Relaxed point defects in ErGe2Fe3 (P6/mmm)

Each is one defect in a periodic cell, named by the atoms that it adds and removes. Nearby atoms may have rearranged, and its site needn't be the most stable one. Unless it was free, the lattice is the bulk crystal's, which may come from another functional.

One Er vacancy (Er7Fe24Ge16), relaxed in r2SCAN:
47
Lattice="2.5915 -4.4886 -7.8258 2.5915 -4.4886 7.8258 -10.3659 0 0" pbc="T T T"
Fe -5.163 -4.485 -5.845
Fe -0.02 -4.492 -5.845
Ge -5.181 -5.984 -3.913
Ge 0 -5.985 -3.898
Er -2.591 -4.489 -3.913
Er 2.591 -4.489 -3.947
Ge -5.183 -2.992 -3.898
Ge -0.002 -2.993 -3.913
Fe -3.874 -6.717 -1.981
Fe 3.878 -6.717 -1.973
Fe -1.309 -2.26 -1.981
Fe 1.305 -2.26 -1.973
Fe -1.305 -6.738 -1.944
Fe 1.302 -6.737 -1.935
Fe -5.182 -4.496 -1.935
Fe -0.001 -4.481 -1.935
Fe -6.485 -2.24 -1.935
Fe -3.878 -2.239 -1.944
Ge -2.724 -7.558 0
Ge 2.723 -7.563 0
Ge -5.178 -6.14 0
Ge -0.005 -5.988 0
Er -2.591 -4.489 0
Er 2.591 -4.489 0
Ge -5.178 -2.989 0
Ge -0.005 -2.837 0
Ge -7.906 -1.414 0
Ge -2.459 -1.419 0
Er -5.183 0 0
Fe -1.305 -6.738 1.943
Fe 1.302 -6.738 1.935
Fe -5.182 -4.496 1.935
Fe -0.001 -4.481 1.935
Fe -6.485 -2.24 1.935
Fe -3.878 -2.239 1.943
Fe -3.874 -6.717 1.98
Fe 3.878 -6.718 1.973
Fe -1.308 -2.26 1.98
Fe 1.305 -2.26 1.973
Ge -5.181 -5.984 3.913
Ge 0 -5.985 3.897
Er -2.591 -4.489 3.913
Ge -5.183 -2.992 3.897
Ge -0.002 -2.993 3.913
Er 2.591 -4.489 3.953
Fe -5.163 -4.485 5.845
Fe -0.02 -4.492 5.845

One Fe vacancy (Er8Fe23Ge16, net moment 1.8 μB), relaxed in r2SCAN:
47
Lattice="2.5915 -4.4886 -7.8258 2.5915 -4.4886 7.8258 -10.3659 0 0" pbc="T T T"
Fe 0 -4.489 -5.869
Ge -5.183 -5.952 -3.978
Ge -5.183 -3.025 -3.978
Ge 0.001 -5.998 -3.914
Ge -0.001 -2.979 -3.914
Er -2.57 -4.491 -3.833
Er 2.57 -4.486 -3.833
Fe -6.466 -6.731 -1.965
Fe -3.887 -6.733 -1.956
Fe 1.296 -6.733 -1.956
Fe -5.183 -4.489 -1.999
Fe 0 -4.489 -1.955
Fe -6.479 -2.244 -1.956
Fe -3.9 -2.246 -1.965
Fe -1.296 -2.244 -1.956
Fe -1.309 -6.735 -1.948
Fe -9.057 -2.242 -1.948
Ge 2.59 -7.468 0.001
Ge -5.179 -5.983 -0.012
Ge -0.003 -5.997 -0.005
Er -2.588 -4.49 0.02
Er 2.588 -4.487 0.02
Ge -5.187 -2.994 -0.012
Ge 0.003 -2.98 -0.005
Ge -2.59 -1.509 0.001
Ge -2.592 -7.513 0.065
Ge -7.774 -1.464 0.065
Fe -6.458 -6.745 1.956
Fe -3.871 -6.66 1.956
Fe -1.309 -6.666 1.956
Fe 1.273 -6.748 1.956
Fe -5.183 -4.489 1.956
Fe 0 -4.489 1.956
Fe -6.495 -2.318 1.956
Fe 1.309 -2.312 1.956
Fe -3.907 -2.232 1.956
Fe -1.273 -2.229 1.956
Ge -5.179 -5.983 3.925
Ge -0.003 -5.997 3.918
Er -2.588 -4.49 3.893
Er 2.588 -4.487 3.893
Ge -5.187 -2.994 3.925
Ge 0.003 -2.98 3.918
Fe -5.183 -4.489 5.912
Fe 0 -4.489 5.868
Er -2.57 -4.491 7.746
Er 2.57 -4.486 7.746

One Ge vacancy (Er8Fe24Ge15), relaxed in r2SCAN:
47
Lattice="2.5915 -4.4886 -7.8258 2.5915 -4.4886 7.8258 -10.3659 0 0" pbc="T T T"
Fe -5.176 -4.487 -5.853
Fe -0.008 -4.485 -5.867
Ge -5.184 -5.985 -3.882
Ge 0.003 -5.983 -3.913
Er -7.769 -4.486 -3.913
Er -2.595 -4.49 -3.892
Ge -5.173 -2.987 -3.913
Ge -0.008 -2.997 -3.904
Fe -1.293 -6.741 -1.956
Fe 1.294 -6.742 -1.959
Fe -9.064 -2.241 -1.966
Fe -6.474 -2.239 -1.972
Fe -3.893 -2.237 -1.956
Fe -6.459 -6.722 -1.916
Fe -3.908 -6.725 -1.911
Fe -5.187 -4.51 -1.911
Fe -0.001 -4.492 -1.949
Fe -1.299 -2.243 -1.949
Er -5.184 -8.91 0
Ge -2.628 -7.464 0
Ge 2.628 -7.46 0
Ge 0.001 -5.983 0
Er -7.717 -4.523 0
Er -2.644 -4.519 0
Ge -5.186 -3.033 0
Ge 0.006 -2.989 0
Ge -7.775 -1.496 0
Ge -2.589 -1.496 0
Er -5.182 0 0
Fe -6.459 -6.721 1.916
Fe -3.908 -6.725 1.911
Fe -5.187 -4.51 1.911
Fe -0.001 -4.492 1.949
Fe -1.299 -2.243 1.949
Fe -1.292 -6.741 1.956
Fe 1.294 -6.742 1.959
Fe -9.064 -2.241 1.966
Fe -6.474 -2.239 1.973
Fe -3.893 -2.237 1.956
Ge -5.184 -5.985 3.882
Ge 0.003 -5.983 3.913
Er -7.769 -4.486 3.913
Er -2.595 -4.49 3.893
Ge -5.173 -2.987 3.913
Ge -0.008 -2.997 3.904
Fe -5.176 -4.487 5.853
Fe -0.009 -4.485 5.867
